Crystal record: Rb4CuAgP2 (C2/m)

Rb4CuAgP2 was modelled from Na2AgP (Cmcm; itself a constructed crystal) by replacing Na by Rb, then making a 1 + 1 superlattice of Ag and Cu (001) planes (on the ordered crystal's own axes).

Method
HSE06: hybrid DFT (VASP), gave the structure
r2SCAN: meta-GGA DFT (VASP), relaxed for itself
PET-OMAD-S: machine-learned potential, relaxed for itself
MS-B86bl: meta-GGA DFT (VASP), at the HSE06 geometry

Computing times, on virtual CPUs of a shared Intel Xeon server
Method | k-points | One run
HSE06 (VASP) | 3×3×3 | 6 min on 8 CPUs
r2SCAN (VASP) | 4×4×4 | 5.8 min on 2 CPUs
MS-B86bl (VASP) | 4×4×4 | 11 min on 1 CPU
mBJ (VASP) | 4×4×4 | 23 min on 1 CPU
M08-HX (VASP) | 3×2×2 | 4.5 min on 2 CPUs
PET-OMAD-S | n/a | under 1 s on 1 CPU
One run is the wall time to compute the 8-atom cell from scratch, at fixed geometry with those k-points, plus any analysis of its bands, orbitals and charges, which differs between methods. Semilocal runs correct the energies, forces and stresses of HSE06 (VASP) for a coarse k-mesh, and a single run's time leaves them out.

The formation energy's elemental references include orthorhombic P. MS-B86bl is a meta-GGA “made simple”, meant for molecules on metals. MS-B86bl typically makes a semiconductor's gap 0.8 eV too narrow. The HSE06 k-mesh is coarse, which can put its gap about 0.05 eV off.

Structure
Monoclinic, C2/m (No. 12), with a = 7.741 Å, b = 10.402 Å, c = 6.149 Å, β = 91.2°
Rb 8j (0.142, 0.3309, 0.249)
P 4i (0.230, 0, 0.233)
Cu 2a (0, 0, 0)
Ag 2c (0, 0, 1/2)

Properties
Property | Method and value
Band gap (eV) | HSE06 gives 1.85, r2SCAN gives 1.38, MS-B86bl gives 1.38
Formation energy (eV/atom) | HSE06 gives −0.335, r2SCAN gives −0.403, PET-OMAD-S gives −0.287
Volume per atom (Å³) | HSE06 gives 30.94, r2SCAN gives 30.25, PET-OMAD-S gives 29.16
Harmonic-mean electron mass (m_e) | r2SCAN gives 0.475
Harmonic-mean hole mass (m_e) | r2SCAN gives 1.88

In HSE06 the gap is direct; the valence edge is mainly P p and Cu d. M08-HX typically makes a semiconductor's gap 2.1 eV too wide. The hybrid M08-HX in the program VASP disagrees on the band gap, giving 3.33 eV.

Stability
At 0 K, PET-OMAD-S finds almost no stiffness against one strain.